Relaxed structures: I4/mmm TaNi2(001) on Pnma LaGaO3(100)

9 cells of TaNi2(001) on 2 of LaGaO3(100), with [310] along [01-1]; the film is strained by +1.3% and −4.4% in the plane and +1.3% along its normal. The learned potential PET-MAD placed the film on the substrate, for up to three pairs of terminations. DFT then relaxed up to 6 Å on each side of the interface, with the rest of the substrate held and the rest of the film rigid, and the same atoms of each slab alone.

The interface (28 Ga, 28 La, 54 Ni, 84 O and 27 Ta atoms), relaxed in r2SCAN+rVV10:
221
Lattice="5.5103 7.7711 0 -5.5103 7.7711 0 0 0 44.8" pbc="T T F"
O 1.026 3.901 7.314
O -0.766 7.749 7.267
O 4.745 7.749 7.267
O 1.026 11.672 7.314
Ga -2.393 7.728 8.249
Ga 3.117 7.728 8.249
O -2.973 9.539 8.221
O 2.537 9.539 8.221
La 0.128 1.846 8.296
Ga 2.582 3.889 8.333
O -2.561 5.832 8.26
La 0.034 5.755 8.35
O 2.949 5.832 8.26
La 0.128 9.618 8.296
Ga 2.582 11.66 8.333
La 0.034 13.526 8.35
O -1.255 3.638 9.278
O -1.255 11.409 9.278
O -4.211 7.517 9.649
O 1.3 7.517 9.649
O -1.493 7.951 9.871
O 4.018 7.951 9.871
O 1.591 4.049 9.962
O 1.591 11.82 9.962
O 0.307 1.94 11.046
O -0.376 5.77 10.993
La -2.731 9.695 10.955
O 0.307 9.711 11.046
La 2.779 9.695 10.955
O -0.376 13.541 10.993
Ga 0.008 3.883 11.075
La -2.794 5.895 11.109
La 2.716 5.895 11.109
Ga -0.02 7.729 11.065
Ga 0.008 11.655 11.075
Ga -0.02 15.5 11.065
O -1.53 3.593 12.247
O -1.53 11.364 12.247
O -1.465 8.053 12.396
O 4.046 8.053 12.396
O 1.233 4.173 12.575
O -4.277 7.484 12.575
O 1.233 7.484 12.575
O 1.233 11.944 12.575
La -0.028 1.943 13.68
La -0.028 9.714 13.68
Ga -2.755 3.886 13.801
Ga 2.755 3.886 13.801
O -2.374 5.828 13.752
O 3.137 5.828 13.752
Ga -2.755 7.771 13.801
Ga 2.755 7.771 13.801
La 0.028 5.828 13.923
O -3.137 9.714 13.851
O 2.374 9.714 13.851
La 0.028 13.6 13.923
O -1.233 3.599 15.027
O -1.233 8.058 15.027
O 4.277 8.058 15.027
O -1.233 11.37 15.027
O 1.522 4.173 15.321
O -3.988 7.484 15.321
O 1.522 7.484 15.321
O 1.522 11.944 15.321
La -2.727 9.714 16.425
La 2.784 9.714 16.425
Ga 0 0 16.547
Ga 0 3.886 16.547
O -0.382 5.828 16.497
Ga 0 7.771 16.547
Ga 0 11.657 16.547
O -0.382 13.6 16.497
O 0.382 1.943 16.596
O 0.382 9.714 16.596
La -2.784 5.828 16.669
La 2.727 5.828 16.669
O -1.522 3.599 17.773
O -1.522 8.058 17.773
O 3.988 8.058 17.773
O -1.522 11.37 17.773
O 1.233 4.173 18.066
O -4.277 7.484 18.066
O 1.233 7.484 18.066
O 1.233 11.944 18.066
La -0.028 1.943 19.17
O -2.374 5.828 19.242
O 3.137 5.828 19.242
La -0.028 9.714 19.17
Ga -2.755 3.886 19.292
Ga 2.755 3.886 19.292
Ga -2.755 7.771 19.292
Ga 2.755 7.771 19.292
O -3.137 9.714 19.342
O 2.374 9.714 19.342
La 0.028 5.828 19.414
La 0.028 13.6 19.414
O -1.191 11.453 20.431
O -1.28 3.628 20.578
O -1.277 7.996 20.55
O 4.215 8.04 20.601
O 1.516 4.162 20.798
O 1.49 7.422 20.754
O -4.029 7.493 20.775
O 1.522 11.978 20.805
O 0.398 9.709 21.891
O 0.35 1.964 21.97
Ga 0.001 3.856 22.032
O -0.32 5.799 22.049
Ga 0.061 7.805 21.995
La -2.724 9.708 21.964
La 2.797 9.712 21.988
Ga 0.01 11.624 21.981
Ga 0.031 0.055 22.06
La 2.765 5.769 22.131
La -2.772 5.874 22.089
O -0.276 13.65 22.098
O -1.528 11.37 23.061
O -1.369 8.047 23.308
O -1.495 3.507 23.483
O 1.397 7.673 23.47
O 4.151 8.161 23.483
O 1.258 4.034 23.552
O -4.147 7.74 23.559
O 1.243 11.722 23.559
O -2.446 5.833 24.427
O 3.046 5.883 24.549
La 0.177 2.04 24.63
La -0.031 5.849 24.579
La -0.124 9.745 24.556
La 0.022 13.634 24.655
Ga 2.823 7.787 24.887
Ga -2.615 7.708 24.996
O -2.903 9.705 24.992
Ga 2.637 11.709 24.972
Ga 2.679 4.053 25.198
O 2.302 9.618 25.286
O -0.952 11.654 25.531
O -0.692 4.236 26.266
O -4.099 7.032 26.345
O 0.905 7.271 26.276
Ni -0.997 7.533 26.964
Ni -0.049 0.347 27.08
Ni 1.176 4.332 27.06
Ni -3.538 5.177 27.052
Ni 3.497 6.412 27.116
Ni 1.552 9.112 27.116
Ni -2.745 9.816 27.06
Ni -1.464 2.578 27.186
Ni -0.351 11.537 27.247
Ta -1.201 4.983 28.115
Ta -3.114 7.536 28.12
Ta 1.17 6.718 28.193
Ta 0.612 2.325 28.479
Ta 3.595 8.416 28.544
Ta -0.657 9.367 28.508
Ta 1.867 11.062 28.493
Ta -2.464 11.936 28.498
Ta -0.05 13.671 28.514
Ni 0.802 4.608 29.649
Ni -0.936 7.112 29.592
Ni -1.482 2.963 29.731
Ni -3.303 5.498 29.66
Ni 1.425 8.823 29.727
Ni -2.781 9.684 29.695
Ni 3.306 6.265 29.791
Ni -5.179 8.017 29.758
Ni -0.28 11.502 29.784
Ni 0.612 2.43 31.035
Ni -1.241 5.044 31.031
Ni 1.178 6.721 31.014
Ni -3.047 7.581 31.003
Ni 3.652 8.49 31.042
Ni -0.653 9.312 31.034
Ni 1.844 11.033 31.028
Ni -2.5 11.872 31.02
Ni -0.013 13.642 31.031
Ta -1.549 2.845 32.358
Ta 0.901 4.572 32.358
Ta -3.385 5.436 32.358
Ta 3.349 6.299 32.358
Ta -0.936 7.163 32.358
Ta -5.222 8.026 32.358
Ta 1.513 8.89 32.358
Ta -2.773 9.753 32.358
Ta -0.324 11.48 32.358
Ni 0.594 2.415 33.678
Ni -1.243 5.005 33.678
Ni 1.206 6.732 33.678
Ni -3.08 7.595 33.678
Ni 3.655 8.459 33.678
Ni -0.631 9.322 33.678
Ni 1.818 11.049 33.678
Ni -2.468 11.913 33.678
Ni -0.019 13.64 33.678
Ni -1.551 2.846 34.949
Ni 0.898 4.573 34.949
Ni -3.388 5.436 34.949
Ni 3.347 6.3 34.949
Ni -0.939 7.163 34.949
Ni -5.224 8.027 34.949
Ni 1.51 8.89 34.949
Ni -2.775 9.754 34.949
Ni -0.326 11.481 34.949
Ta 0.589 2.411 36.328
Ta -1.247 5.001 36.328
Ta 1.202 6.728 36.328
Ta -3.084 7.591 36.328
Ta 3.651 8.455 36.328
Ta -0.635 9.318 36.328
Ta 1.814 11.045 36.328
Ta -2.472 11.909 36.328
Ta -0.023 13.636 36.328
Ni -1.554 2.843 37.593
Ni 0.895 4.57 37.593
Ni -3.391 5.434 37.593
Ni 3.344 6.297 37.593
Ni -0.942 7.161 37.593
Ni -5.228 8.024 37.593
Ni 1.507 8.888 37.593
Ni -2.779 9.751 37.593
Ni -0.329 11.478 37.593

The strained slab of I4/mmm TaNi2(001) alone (54 Ni and 27 Ta atoms), relaxed in r2SCAN+rVV10:
81
Lattice="5.5103 7.7711 0 -5.5103 7.7711 0 0 0 24" pbc="T T F"
Ni -1.622 2.791 6.765
Ni 0.827 4.518 6.765
Ni -3.459 5.382 6.765
Ni 3.276 6.245 6.765
Ni -1.01 7.109 6.765
Ni -5.295 7.972 6.765
Ni 1.439 8.836 6.765
Ni -2.847 9.699 6.765
Ni -0.398 11.426 6.765
Ta 0.521 2.36 8.041
Ta -1.316 4.95 8.041
Ta 1.133 6.677 8.041
Ta -3.153 7.54 8.041
Ta 3.582 8.404 8.041
Ta -0.704 9.267 8.041
Ta 1.745 10.994 8.041
Ta -2.54 11.858 8.041
Ta -0.091 13.585 8.041
Ni -1.622 2.791 9.387
Ni 0.827 4.518 9.387
Ni -3.459 5.382 9.387
Ni 3.276 6.245 9.387
Ni -1.01 7.109 9.387
Ni -5.295 7.972 9.387
Ni 1.439 8.836 9.387
Ni -2.846 9.699 9.387
Ni -0.397 11.426 9.387
Ni 0.521 2.36 10.66
Ni -1.316 4.95 10.66
Ni 1.133 6.677 10.66
Ni -3.153 7.54 10.66
Ni 3.582 8.404 10.66
Ni -0.704 9.267 10.66
Ni 1.745 10.994 10.66
Ni -2.54 11.858 10.66
Ni -0.091 13.585 10.66
Ta -1.622 2.791 12.002
Ta 0.827 4.518 12.002
Ta -3.459 5.381 12.002
Ta 3.276 6.245 12.002
Ta -1.01 7.108 12.002
Ta -5.295 7.972 12.002
Ta 1.439 8.835 12.002
Ta -2.846 9.699 12.002
Ta -0.397 11.426 12.002
Ni 0.52 2.36 13.321
Ni -1.317 4.951 13.321
Ni 1.133 6.678 13.321
Ni -3.153 7.541 13.321
Ni 3.582 8.405 13.321
Ni -0.704 9.268 13.321
Ni 1.745 10.995 13.321
Ni -2.541 11.858 13.321
Ni -0.092 13.585 13.321
Ni -1.624 2.792 14.592
Ni 0.825 4.519 14.592
Ni -3.461 5.382 14.592
Ni 3.274 6.245 14.592
Ni -1.012 7.109 14.592
Ni -5.298 7.973 14.592
Ni 1.437 8.836 14.592
Ni -2.849 9.699 14.592
Ni -0.4 11.426 14.592
Ta 0.516 2.356 15.971
Ta -1.321 4.947 15.971
Ta 1.128 6.674 15.971
Ta -3.158 7.537 15.971
Ta 3.577 8.401 15.971
Ta -0.709 9.264 15.971
Ta 1.741 10.991 15.971
Ta -2.545 11.854 15.971
Ta -0.096 13.581 15.971
Ni -1.627 2.789 17.237
Ni 0.822 4.516 17.237
Ni -3.464 5.379 17.237
Ni 3.271 6.243 17.237
Ni -1.015 7.106 17.237
Ni -5.301 7.97 17.237
Ni 1.434 8.833 17.237
Ni -2.852 9.697 17.237
Ni -0.403 11.424 17.237

The interface (28 Ga, 28 La, 54 Ni, 84 O and 27 Ta atoms), relaxed in r2SCAN+rVV10:
221
Lattice="5.5103 7.7711 0 -5.5103 7.7711 0 0 0 44.8" pbc="T T F"
O 1.032 3.967 7.154
O -4.482 7.688 7.154
O 1.028 7.688 7.154
O 1.032 11.738 7.154
La 0.16 1.944 8.001
O -2.346 5.83 8.006
O 3.164 5.83 8.006
La 0.16 9.715 8.001
Ga 2.615 3.963 8.196
La 0.061 5.83 8.217
Ga -2.897 7.696 8.195
Ga 2.613 7.696 8.195
O -2.915 9.71 8.182
O 2.596 9.71 8.182
Ga 2.615 11.734 8.196
La 0.061 13.601 8.217
O -1.219 3.667 9.252
O -1.217 7.99 9.256
O 4.293 7.99 9.256
O -1.219 11.438 9.252
O 1.589 4.148 9.789
O -3.923 7.505 9.787
O 1.587 7.505 9.787
O 1.589 11.919 9.789
La -2.67 9.713 10.71
La 2.841 9.713 10.71
O 0.347 1.943 10.852
Ga -0.003 3.898 10.87
O -0.358 5.828 10.86
Ga -0.002 7.759 10.87
O 0.347 9.714 10.852
Ga -0.002 11.669 10.87
O -0.358 13.599 10.86
Ga -0.002 15.531 10.87
La -2.761 5.828 11.064
La 2.749 5.828 11.064
O -1.505 3.598 12.114
O -1.505 8.057 12.114
O 4.005 8.057 12.114
O -1.505 11.369 12.114
O 1.233 4.173 12.416
O -4.277 7.484 12.416
O 1.233 7.484 12.416
O 1.233 11.944 12.416
La -0.028 1.943 13.52
La -0.028 9.714 13.52
Ga -2.755 3.886 13.642
Ga 2.755 3.886 13.642
O -2.374 5.828 13.592
O 3.137 5.828 13.592
Ga -2.755 7.771 13.642
Ga 2.755 7.771 13.642
O -3.137 9.714 13.692
O 2.374 9.714 13.692
La 0.028 5.828 13.764
La 0.028 13.6 13.764
O -1.233 3.599 14.868
O -1.233 8.058 14.868
O 4.277 8.058 14.868
O -1.233 11.37 14.868
O 1.522 4.173 15.161
O -3.988 7.484 15.161
O 1.522 7.484 15.161
O 1.522 11.944 15.161
O -0.382 5.828 16.338
La -2.727 9.714 16.265
La 2.784 9.714 16.265
O -0.382 13.6 16.338
Ga 0 0 16.387
O 0.382 1.943 16.437
Ga 0 3.886 16.387
Ga 0 7.771 16.387
O 0.382 9.714 16.437
Ga 0 11.657 16.387
La -2.784 5.828 16.509
La 2.727 5.828 16.509
O -1.522 3.599 17.613
O -1.522 8.058 17.613
O 3.988 8.058 17.613
O -1.522 11.37 17.613
O 1.233 4.173 17.907
O -4.277 7.484 17.907
O 1.233 7.484 17.907
O 1.233 11.944 17.907
La -0.028 1.943 19.011
La -0.028 9.714 19.011
Ga -2.755 3.886 19.133
Ga 2.755 3.886 19.133
O -2.374 5.828 19.083
O 3.137 5.828 19.083
Ga -2.755 7.771 19.133
Ga 2.755 7.771 19.133
O -3.137 9.714 19.182
O 2.374 9.714 19.182
La 0.028 5.828 19.255
La 0.028 13.6 19.255
O -1.197 3.669 20.305
O 4.31 8.008 20.284
O -1.227 11.356 20.339
O -1.223 8.048 20.353
O 1.534 4.194 20.682
O -3.96 7.47 20.695
O 1.526 7.499 20.686
O 1.53 11.916 20.677
La -2.766 9.739 21.669
O 0.346 1.919 21.827
La 2.815 9.696 21.831
O -0.354 13.561 21.843
Ga 0.006 15.523 21.839
Ga -0.003 3.871 21.86
O -0.29 5.875 21.944
Ga -0.017 7.8 21.889
O 0.375 9.721 21.925
Ga -0.009 11.648 21.869
La -2.783 5.738 22.063
La 2.682 5.916 22.061
O -1.511 3.669 22.995
O 3.999 7.89 22.967
O -1.63 11.443 23.041
O -1.569 8.177 23.081
O 1.22 3.967 23.473
O 1.261 7.559 23.541
O 1.155 11.928 23.507
O -4.311 7.562 23.562
La -0.235 1.902 24.403
La 0.063 9.717 24.423
O -2.418 5.862 24.465
O 2.552 9.825 24.5
Ga -2.697 7.792 24.594
Ga -2.772 11.462 24.627
La -0.307 13.59 24.593
La 0.007 5.796 24.658
Ga 2.597 11.815 25.03
O 2.638 5.544 25.112
O -3.282 9.64 25.139
Ga 2.448 8.061 25.299
O 4.309 7.813 25.538
O -1.076 11.404 25.519
O -0.966 3.745 25.678
O -1.093 7.865 25.701
Ni 2.479 5.859 27.091
Ni 0.844 8.322 27.147
Ni -3.583 9.467 27.115
Ni -1.615 6.898 27.247
Ni 4.989 7.639 27.248
Ni 3.135 10.49 27.193
Ni 1.413 12.735 27.191
Ni -0.006 4.094 27.262
Ni -1.07 11.184 27.288
Ta 2.24 3.78 28.505
Ta -3.85 7.216 28.457
Ta 2.843 8.117 28.461
Ta -1.398 8.98 28.495
Ta 1.053 10.639 28.506
Ta -0.771 13.281 28.533
Ta -0.189 1.992 28.556
Ta -2.058 4.693 28.57
Ta 0.438 6.287 28.551
Ni 0.1 4.146 29.844
Ni 2.59 5.944 29.789
Ni -1.707 6.839 29.829
Ni 5.027 7.623 29.819
Ni 0.705 8.476 29.817
Ni -3.535 9.381 29.795
Ni 3.193 10.253 29.831
Ni -1.103 11.117 29.814
Ni 1.32 12.833 29.836
Ni -0.173 2.007 31.105
Ni 2.265 3.777 31.081
Ni -2.025 4.654 31.108
Ni 0.424 6.322 31.103
Ni -3.86 7.221 31.079
Ni 2.871 8.089 31.076
Ni -1.412 8.97 31.087
Ni 1.032 10.654 31.093
Ni -0.809 13.259 31.107
Ta 0.119 4.195 32.443
Ta 2.568 5.922 32.443
Ta -1.718 6.785 32.443
Ta 5.017 7.649 32.443
Ta 0.731 8.512 32.443
Ta -3.555 9.376 32.443
Ta 3.18 10.239 32.443
Ta -1.106 11.102 32.443
Ta 1.344 12.829 32.443
Ni -0.188 2.037 33.763
Ni 2.261 3.764 33.763
Ni -2.025 4.628 33.763
Ni 0.424 6.354 33.763
Ni -3.861 7.218 33.763
Ni 2.873 8.081 33.763
Ni -1.412 8.945 33.763
Ni 1.037 10.672 33.763
Ni -0.8 13.262 33.763
Ni 0.117 4.195 35.034
Ni 2.566 5.922 35.034
Ni -1.72 6.786 35.034
Ni 5.015 7.649 35.034
Ni 0.729 8.513 35.034
Ni -3.557 9.376 35.034
Ni 3.178 10.24 35.034
Ni -1.108 11.103 35.034
Ni 1.341 12.83 35.034
Ta -0.192 2.033 36.413
Ta 2.257 3.76 36.413
Ta -2.029 4.624 36.413
Ta 0.42 6.351 36.413
Ta -3.866 7.214 36.413
Ta 2.869 8.077 36.413
Ta -1.417 8.941 36.413
Ta 1.032 10.668 36.413
Ta -0.804 13.258 36.413
Ni 0.114 4.193 37.678
Ni 2.563 5.92 37.678
Ni -1.723 6.783 37.678
Ni 5.012 7.647 37.678
Ni 0.726 8.51 37.678
Ni -3.56 9.373 37.678
Ni 3.175 10.237 37.678
Ni -1.111 11.1 37.678
Ni 1.338 12.827 37.678
